Relaxed structures: amorphous Ge42Ga19Ag5Se34

A learned potential made each cell by melting and quenching, and DFT then relaxed it at 0 K.

A cell of the glass, with its volume free (5 Ag, 19 Ga, 42 Ge and 34 Se atoms), relaxed in r2SCAN+rVV10:
100
Lattice="13.3823 0 0 0 13.3823 0 0 0 13.3823" pbc="T T T"
Ag 2.539 2.356 0.101
Ge 3.088 10.236 0.077
Se 0.283 6.997 0.185
Ga 12.763 4.729 0.442
Se 4.105 6.196 0.43
Ge 0.507 10.549 0.536
Ge 13.169 12.997 0.46
Ge 10.734 12.472 0.636
Ga 8.55 0.302 0.697
Ge 8.399 7.099 0.938
Ga 4.741 8.632 0.896
Se 4.167 0.592 1.484
Se 10.71 4.9 1.535
Se 10.071 8.855 1.592
Se 1.054 3.666 1.81
Se 7.266 11.934 2.009
Ga 0.207 1.397 2.226
Se 7.961 2.209 2.161
Ga 12.281 9.811 2.374
Ge 3.842 11.61 2.532
Ga 6.185 0.657 2.934
Ga 4.043 6.292 2.943
Se 11.216 11.989 3.013
Se 5.159 8.452 3.282
Se 1.517 11.69 3.295
Se 5.756 4.77 3.532
Ge 7.268 6.88 3.519
Ge 11.494 4.491 3.728
Se 1.853 6.971 3.677
Se 11.533 2.011 3.784
Ga 8.868 12.087 3.905
Ga 9.131 1.204 4.106
Ge 1.372 0.609 4.228
Se 12.495 8.42 4.333
Ga 0.32 5.273 4.614
Se 9.431 5.184 4.704
Se 4.583 11.645 5.213
Ag 0.841 10.207 5.287
Ga 6.246 0.123 5.387
Se 1.713 3.504 5.508
Ge 8.821 10.221 5.545
Ga 3.304 0.443 5.715
Ag 4.41 4.012 5.721
Ge 7.574 8.024 5.909
Ga 10.85 8.954 6.003
Ga 2.084 7.574 6.132
Se 12.332 12.001 6.095
Ge 13.157 0.994 6.172
Se 8.548 2.391 6.227
Ge 9.758 6.798 6.546
Se 4.164 6.505 6.823
Se 0.056 6.399 6.888
Ga 6.616 3.688 7.048
Ge 4.906 1.87 7.099
Ge 11.386 3.348 7.2
Se 2.097 9.601 7.42
Ge 5.621 8.478 7.483
Ge 7.197 0.751 7.631
Ge 0.458 4.049 7.627
Ge 4.337 10.695 7.591
Se 1.822 0.197 7.75
Se 8.337 11.226 7.72
Ge 12.197 11.623 8.442
Ge 10.088 5.24 8.459
Se 11.462 9.271 8.462
Ag 7.831 7.341 8.59
Ge 10.166 12.962 8.6
Ge 3.273 1.747 8.945
Ge 7.694 4.623 9.04
Ge 10.728 1.967 9.141
Ge 2.345 4.002 9.187
Ge 3.595 6.12 9.21
Ge 9.065 9.416 9.233
Ga 5.372 7.824 10.045
Ge 8.448 2.495 10.107
Se 2.787 11.44 10.155
Ge 1.859 7.58 10.272
Ga 0.317 11.513 10.414
Ga 11.164 6.073 10.575
Ge 6.861 6.038 10.976
Se 6.175 12.195 11.029
Se 9.765 12.598 10.952
Se 5.335 2.989 11.111
Ge 3.425 9.283 11.135
Ge 12.897 7.706 11.213
Ge 3.655 1.303 11.428
Se 0.269 0.362 11.525
Ge 11.309 1.378 11.532
Se 12.613 3.969 11.532
Ag 8.109 10.233 11.485
Ge 1.742 3.831 11.567
Ge 7.757 0.551 11.661
Ge 12.523 9.994 11.927
Ge 9.111 6.099 12.033
Se 8.941 3.61 12.338
Ge 2.197 6.173 12.327
Ga 4.096 12.377 12.419
Ge 6.421 4.336 12.902
Ge 10.215 10.218 12.923
Se 6.86 8.639 13.118

A cell of the glass, with its volume free (5 Ag, 19 Ga, 42 Ge and 34 Se atoms), relaxed in r2SCAN+rVV10:
100
Lattice="13.3117 0 0 0 13.3117 0 0 0 13.3117" pbc="T T T"
Se 7.088 6.085 0.147
Ga 0.46 5.871 0.176
Ge 10.095 3.617 0.498
Ge 3.027 0.713 0.621
Ge 7.211 9.504 0.554
Ge 0.967 1.987 0.892
Ge 11.919 9.495 0.853
Se 9.974 13.011 0.924
Se 4.117 10.657 1.114
Ge 12.279 12.076 1.054
Ge 6.297 11.947 1.19
Ge 11.642 5.373 1.301
Se 2.202 4.051 1.365
Se 6.145 2.935 1.997
Se 3.992 7.016 1.958
Ge 10.668 7.544 1.981
Se 0.878 9.486 2.038
Ge 5.084 0.69 2.069
Ga 10.796 1.849 2.08
Ge 1.485 6.952 2.203
Ga 8.623 8.907 2.578
Ge 13.078 2.019 3.012
Ag 4.385 4.878 3.346
Ge 9 5.518 3.438
Ge 2.389 12.237 3.429
Ag 12.184 4.442 3.602
Se 11.63 11.721 3.551
Ge 1.565 4.012 3.778
Ge 9.204 11.128 3.786
Se 8.083 0.112 3.885
Ga 7.514 3.522 4.06
Ge 9.585 2.127 4.207
Ge 13.106 9.858 4.204
Se 4.39 0.164 4.263
Se 7.463 7.51 4.317
Se 11.663 7.923 4.318
Ag 4.878 8.034 4.256
Se 0.646 0.392 4.697
Ag 0.936 6.343 4.696
Ge 4.053 3.48 5.373
Se 10.402 4.895 5.405
Ge 1.884 10.624 5.465
Se 2.644 8.244 5.658
Ga 2.257 1.863 5.797
Se 5.443 10.614 5.757
Ge 7.365 0.777 6.216
Ge 6.284 2.996 6.196
Ge 9.083 10.714 6.224
Ge 8.046 8.504 6.497
Ga 11.949 6.611 6.603
Ge 9.666 1.609 6.712
Ge 1.062 5.269 7.185
Se 11.31 10.702 7.151
Ge 7.064 11.882 7.162
Se 0.432 2.862 7.316
Ge 3.576 4.997 7.256
Ge 7.484 5.139 7.275
Se 3.105 0.189 7.545
Ge 5.871 8.981 7.521
Ge 4.058 7.373 7.633
Ga 1.419 11.686 7.678
Se 9.555 7.218 7.844
Se 9.024 3.411 8.321
Ge 11.026 1.13 8.775
Ga 2.169 2.056 8.936
Ge 12.852 12.787 8.944
Ag 5.367 13.091 9.055
Se 6.011 2.312 9.265
Ge 3.964 3.693 9.32
Ga 10.853 9.693 9.299
Ga 6.382 10.666 9.275
Ge 11.296 3.652 9.442
Ge 0.681 6.217 9.49
Se 2.329 10.249 9.535
Se 6.518 5.894 9.585
Ga 2.66 7.735 9.612
Se 9.104 13.244 9.692
Ge 8.384 7.254 10.033
Ge 12.01 7.63 10.159
Ge 8.505 9.722 10.158
Se 1.004 0.715 10.581
Ga 4.473 11.436 10.759
Se 12.074 11.44 10.815
Se 10.26 6.311 11.24
Ge 1.09 4.732 11.425
Ga 0.961 10.586 11.594
Ga 6.413 2.216 11.722
Ge 3.518 4.31 11.681
Se 10.902 2.463 11.761
Se 3.531 7.817 11.942
Se 3.928 1.901 12.005
Ga 0.022 2.568 11.956
Ga 9.073 12.618 12.003
Se 13.192 8.402 12.284
Ga 5.171 9.609 12.308
Se 6.65 12.985 12.258
Se 9.178 10.111 12.469
Ge 2.886 11.89 12.661
Ga 4.743 5.965 13.071
Ga 7.624 3.703 13.306

A cell of the glass, with its volume free (5 Ag, 19 Ga, 42 Ge and 34 Se atoms), relaxed in r2SCAN+rVV10:
100
Lattice="13.4267 0 0 0 13.4267 0 0 0 13.4267" pbc="T T T"
Ag 8.044 0.465 0.062
Ga 6.487 8.405 0.229
Ag 1.528 2.09 0.26
Ge 5.389 1.256 0.407
Ge 12.64 3.185 0.484
Se 2.447 4.828 0.453
Se 8.875 5.166 0.519
Ge 10.673 11.278 0.529
Ga 10.46 8.886 1.049
Ge 12.528 12.736 1.425
Se 6.289 12.402 1.473
Ga 8.588 11.367 1.837
Se 4.967 7.348 1.897
Ga 4.268 4.909 2.014
Se 8.213 8.918 2
Ge 0.293 9.206 2.074
Ge 5.722 2.925 2.169
Ga 7.949 3.82 2.324
Se 11.928 7.545 2.498
Se 3.022 12.052 2.73
Se 11.964 4.015 2.76
Se 2.161 2.301 2.918
Ge 11.008 0.438 3.155
Ge 9.933 2.655 3.287
Se 12.781 11.117 3.339
Se 1.989 8.58 3.857
Ge 9.15 12.419 3.962
Ge 3.359 0.548 4.066
Ga 0.233 2.934 4.221
Se 7.622 5.56 4.151
Ga 5.67 7.173 4.244
Ge 5.521 1.689 4.259
Se 3.714 5.765 4.363
Ga 1.63 11.009 4.355
Ga 11.825 7.753 4.929
Se 12.585 0.81 5.012
Ge 7.644 0.643 5.104
Ge 0.669 7.102 5.315
Se 5.811 11.272 5.258
Se 8.614 8.715 5.459
Ge 9.235 2.461 5.696
Se 10.782 5.593 5.692
Ge 1.011 4.685 5.796
Ge 9.725 10.871 5.837
Ga 6.191 8.993 5.874
Ge 7.424 4.137 6.168
Se 11.804 9.777 6.212
Ge 2.872 0.132 6.449
Ge 5.16 3.043 6.357
Ge 3.38 4.852 6.606
Se 2.019 11.375 6.669
Ge 10.774 0.761 6.851
Ga 9.323 7.019 7.104
Ge 6.714 12.67 7.051
Se 1.383 1.877 7.335
Ge 12.487 4.698 7.287
Se 0.938 7.965 7.607
Ge 4.899 0.961 7.73
Se 7.497 5.72 7.947
Ge 8.99 11.919 7.94
Ga 12.278 2.339 8.058
Ga 3.044 6.716 8.43
Se 6.105 8.845 8.403
Ge 12.65 6.589 8.774
Ga 8.466 9.668 8.828
Ge 5.46 11.232 8.848
Se 12.642 11.675 8.875
Ge 10.587 7.992 8.988
Ga 1.764 1.235 9.638
Ga 10.138 12.852 9.969
Se 4.155 1.514 10.084
Se 2.238 5.008 10.114
Ge 2.882 8.622 10.059
Ge 3.249 11.023 10.08
Ge 1.149 12.342 10.129
Ge 12.087 9.661 10.249
Se 13.198 2.523 10.427
Se 10.355 4.466 10.62
Se 7.865 0.195 10.88
Ge 9.415 6.766 10.861
Ge 0.282 6.238 10.956
Ge 6.659 11.53 11.052
Se 5.85 5.008 11.182
Ge 0.722 8.633 11.304
Ge 11.95 0.59 11.354
Se 8.369 9.764 11.36
Ge 10.46 11.021 11.536
Ag 6.411 2.585 11.966
Ga 3.687 5.674 12.012
Se 3.827 8.054 12.213
Ge 8.869 3.325 12.265
Ga 12.065 5.092 12.392
Ga 7.353 6.52 12.356
Se 11.117 7.482 12.541
Ge 3.265 11.546 12.531
Ag 0.513 12.73 12.652
Ge 3.319 0.557 12.782
Se 10.662 1.765 13.246
Ge 5.537 10.775 13.214
Ag 1.38 10.004 13.352

A cell of the glass, with its volume free (5 Ag, 19 Ga, 42 Ge and 34 Se atoms), relaxed in r2SCAN+rVV10:
100
Lattice="13.4864 0 0 0 13.4864 0 0 0 13.4864" pbc="T T T"
Ge 10.509 6.797 0.01
Ge 9.487 12.228 0.019
Ge 9.921 1.153 0.087
Ge 1.667 6.196 0.091
Ge 12.909 12.319 0.383
Se 8.605 5.526 0.689
Se 4.536 1.101 0.913
Ge 6.245 3.004 0.925
Se 3.494 4.586 0.908
Ga 4.376 9.502 0.903
Ga 2.391 2.381 0.954
Se 11.933 5.104 1.039
Ge 7.312 12.691 0.961
Se 1.668 11.929 1.127
Se 12.198 1.149 1.26
Ge 10.309 8.76 1.523
Ga 7.891 9.19 1.504
Ge 11.078 11.127 1.522
Se 5.932 7.701 1.677
Se 2.629 7.889 1.736
Se 8.086 1.381 1.816
Se 4.588 11.184 2.749
Ge 7.011 11.112 2.759
Ge 12.592 6.584 2.994
Ge 0.671 8.607 2.951
Se 1.383 1.898 3.075
Ge 1.065 11.087 3.325
Ga 4.2 4.888 3.374
Ge 6.57 4.109 3.463
Ag 8.518 5.796 3.455
Ge 10.389 7.635 3.72
Ga 12.137 11.58 3.728
Ge 2.769 3.221 4.423
Ge 8.191 12.054 4.646
Ge 3.178 10.855 4.783
Se 11.91 0.158 5
Se 4.335 6.75 5.035
Se 11.366 9.564 5.022
Se 10.14 3.937 5.126
Ge 13.369 5.686 5.25
Se 0.738 8.007 5.426
Ag 6.952 7.078 5.471
Ge 6.379 2.795 5.555
Ge 7.964 0.869 5.751
Ge 0.852 0.294 5.918
Ga 4.181 12.913 5.865
Ge 4.081 1.902 6.011
Ga 3.077 8.624 6.015
Ge 8.023 4.814 6.063
Ge 9.52 10.649 6.126
Se 1.394 4.047 6.212
Se 6.556 12.422 6.42
Ge 11.209 5.51 6.638
Se 0.862 11.364 6.667
Se 6.384 9.188 6.926
Ga 10.727 12.604 6.912
Ag 3.549 5.398 7.183
Ga 9.176 6.954 7.274
Se 9.372 0.935 7.686
Ge 8.632 9.292 7.995
Ag 6.878 3.693 8.075
Se 0.599 1.16 8.343
Ga 2.998 1.652 8.274
Ge 12.456 11.571 8.285
Se 12.078 9.191 8.426
Se 4.142 12.873 8.443
Ge 3.106 8.974 8.516
Se 11.473 3.914 8.602
Ge 5.531 5.849 8.771
Ge 2.414 11.27 8.754
Se 0.84 5.984 9.03
Ga 5.417 8.329 8.987
Ge 9.101 3.6 9.57
Ga 0.63 12.569 9.741
Ga 3.247 5.125 9.83
Ge 5.884 2.201 9.915
Se 8.783 6.125 9.929
Se 7.725 11.674 9.91
Ga 1.536 8.064 10.167
Ge 12.452 5.317 10.363
Se 3.292 2.716 10.48
Se 11.136 0.363 10.675
Ge 11.356 9.448 10.677
Ge 6.245 9.847 10.865
Ge 10.742 7.05 11.006
Ge 7.184 0.405 11.097
Ga 6.067 5.681 11.157
Ga 9.898 11.573 11.212
Ag 1.974 10.889 11.61
Ga 10.171 2.707 11.681
Se 3.188 6.882 11.695
Ge 13.312 0.001 11.774
Se 6.777 3.397 11.855
Se 0.043 9.07 11.88
Ga 12.344 3.813 12.306
Ge 4.4 10.836 12.265
Se 7.987 9.082 12.422
Ge 5.565 12.99 12.76
Ge 0.394 2.057 12.994
Ga 6.905 6.918 13.053

A cell of the glass, with its volume free (5 Ag, 19 Ga, 42 Ge and 34 Se atoms), relaxed in r2SCAN+rVV10:
100
Lattice="13.3638 0 0 0 13.3638 0 0 0 13.3638" pbc="T T T"
Ge 12.789 5.575 0.065
Se 10.703 4.205 0.21
Ag 9.203 11.964 0.273
Ge 1.565 3.728 0.377
Se 7.366 6.322 0.475
Ge 5.752 9.713 0.611
Ge 6.503 2.556 0.822
Se 3.979 8.055 0.937
Ga 1.949 9.531 1.018
Se 12.522 1.276 1.106
Ge 4.06 3.4 1.195
Ge 5.961 0.164 1.43
Ge 11.772 10.69 1.545
Ag 9.19 1.019 1.586
Ge 8.032 9.894 1.606
Se 0.763 7.568 1.895
Se 0.76 11.459 1.965
Se 3.654 1.096 2.095
Se 8.098 3.424 2.366
Ge 8.181 7.571 2.479
Ge 0.854 2.274 2.578
Ga 11.918 8.583 2.739
Se 10.399 6.713 2.813
Ge 10.473 12.476 2.785
Se 4.272 10.695 2.928
Se 4.187 4.886 3.122
Se 13.238 4.492 3.436
Ge 8.405 11.272 3.659
Ga 6.083 12.204 3.766
Ga 6.511 4.159 4.132
Ge 1.697 7.701 4.21
Ge 4.574 0.728 4.418
Ga 2.015 5.204 4.473
Se 11.714 0.354 4.604
Ge 7.111 6.566 4.623
Ge 0.759 0.936 4.723
Ge 3.634 9.232 4.741
Se 13.025 8.852 4.972
Se 6.263 2.128 5.419
Se 9.672 4.148 5.713
Ga 12.041 4.084 5.736
Se 8.788 9.787 5.666
Ga 2.698 0.002 5.902
Ge 5.322 7.783 5.867
Ge 9.262 6.484 5.983
Se 5.702 11.761 6.247
Se 2.51 3.697 6.364
Ge 3.338 11.063 6.362
Ga 0.293 2.524 6.516
Ge 11.334 7.861 6.555
Ga 11.453 12.477 6.655
Ga 6.642 9.568 6.923
Ge 9.168 11.856 6.965
Se 12.633 5.947 7.299
Ag 7.341 0.163 7.43
Se 13.245 11.096 7.536
Se 6.141 4.173 7.851
Ge 4.149 7.04 8.032
Se 10.988 0.972 8.222
Se 3.376 0.909 8.275
Se 8.917 7.032 8.379
Ge 2.88 4.926 8.482
Ga 11.6 9.445 8.504
Ga 5.828 1.782 8.625
Se 2.249 8.44 8.561
Ge 13.354 1.452 8.664
Ge 3.718 10.381 8.651
Ga 10.842 5.74 9.099
Se 9.627 10.733 9.168
Ge 6.075 9.952 9.279
Ga 0.508 12.575 9.4
Se 9.873 3.564 9.68
Ge 6.485 5.524 9.791
Ge 2.856 12.36 9.782
Ge 0.886 5.235 10.038
Ag 7.626 0.495 10.134
Ga 5.545 7.77 10.23
Ga 10.299 12.977 10.223
Ge 4.371 4.39 10.427
Ge 13.358 2.93 10.642
Se 12.581 8.75 10.597
Ge 12.262 6.399 10.962
Ge 6.922 11.544 11.015
Se 5.06 2.138 11.124
Ge 8.303 4.709 11.147
Se 12.518 12.378 11.405
Ge 11.084 2.573 11.74
Ga 3.631 7.974 11.77
Ge 7.414 2.557 11.938
Se 2.578 5.556 11.872
Se 1.8 2.021 11.967
Se 1.95 9.882 11.965
Ge 8.774 9.979 12.035
Ga 9.263 0.759 12.242
Ge 6.962 8.307 12.25
Ge 2.967 12.169 12.258
Ag 11.308 10.166 12.461
Ge 9.613 6.324 12.614
Ge 5.338 11.915 12.932
Ga 0.762 13.147 13.256

A cell of the glass, with its volume free (5 Ag, 19 Ga, 42 Ge and 34 Se atoms), relaxed in r2SCAN+rVV10:
100
Lattice="13.3659 0 0 0 13.3659 0 0 0 13.3659" pbc="T T T"
Ge 3.239 8.807 0.261
Se 6.964 13.352 0.435
Ge 2.896 1.393 0.54
Se 4.632 4.895 0.59
Ag 8.069 10.22 0.573
Ge 0.991 5.24 0.948
Se 5.543 8.763 0.937
Ge 2.436 12.354 0.892
Ge 11.128 2.211 1.008
Ge 13.359 12.258 0.979
Ga 8.646 1.872 1.091
Ga 8.845 6.725 1.544
Ga 10.427 10.649 1.474
Ge 5.295 1.512 1.66
Ga 6.753 5.543 1.808
Ga 13.129 7.429 1.858
Ge 1.408 2.897 1.962
Se 1.753 9.011 2.263
Ga 7.133 3.211 2.483
Se 9.873 4.715 2.705
Ge 3.378 5.603 2.773
Ge 11.404 8.893 2.987
Ge 12.533 2.226 3.056
Ag 12.461 5.281 3.089
Ge 7.826 10.057 3.105
Ga 3.009 11.947 3.203
Ge 12.774 13.146 3.174
Se 10.402 12.469 3.26
Ge 5.595 8.857 3.369
Se 5.164 13.169 3.467
Se 9.16 8.03 3.657
Se 3.075 3.281 3.777
Se 5.603 6.434 3.953
Ge 3.383 9.689 4.072
Se 1.008 6.369 4.712
Se 1.062 12.328 4.687
Se 7.072 3.098 4.921
Ge 8.897 11.343 4.974
Ga 10.31 5.264 5.066
Ge 11.524 3.056 5.213
Se 12.209 9.206 5.324
Ga 5.959 1.002 5.46
Ga 1.981 4.466 5.746
Ga 12.151 6.688 5.773
Ag 1.936 0.99 5.966
Ge 8.071 0.01 6.141
Ga 6.272 5.118 6.148
Ge 2.782 9.664 6.53
Ge 10.136 9.766 6.533
Ga 9.953 1.582 6.56
Se 0.252 2.934 6.624
Se 6.783 8.821 6.611
Se 4.616 11.394 6.716
Ge 8.619 5.543 6.867
Se 4.23 1.702 6.985
Ge 3.987 4.945 7.155
Ge 0.526 10.614 7.524
Se 11.563 13.259 7.477
Se 3.56 7.503 7.643
Ge 8.799 7.928 7.601
Se 12.129 6.234 8.097
Ge 8.005 12.118 8.2
Se 1.514 12.756 8.343
Ge 9.325 3.561 8.351
Ge 6.209 10.403 8.372
Ge 10.366 11.339 8.422
Ga 3.943 13.095 8.412
Ag 1.137 6.996 8.502
Se 7.14 2.584 9.049
Ge 13.161 3.716 9.09
Ga 11.983 1.328 9.523
Ge 4.118 4.223 9.612
Se 0.158 9.341 9.604
Se 2.247 2.647 9.661
Ge 7.908 0.407 9.987
Ge 4.454 7.894 10.036
Ga 8.307 8.05 10.032
Se 6.401 6.57 10.356
Ag 4.685 10.335 10.502
Ge 0.391 13.244 10.558
Se 2.775 6.176 10.689
Se 10.13 6.622 10.8
Ge 4.351 12.825 10.827
Ge 9.935 4.129 10.909
Ga 10.427 11.29 10.922
Se 10.056 0.533 11.086
Ge 6.046 3.333 11.345
Se 8.241 10.154 11.346
Ge 0.712 10.919 11.311
Ge 2.444 0.972 11.449
Ge 6.19 0.769 11.664
Se 0.221 4.472 12.148
Ga 2.939 10.917 12.31
Se 8.173 3.716 12.641
Ge 12.056 10.682 12.798
Se 12.606 8.219 12.934
Ge 11.37 4.312 12.998
Se 12.747 0.901 13.119
Ge 2.903 6.363 13.154
Ga 10.544 6.758 13.189
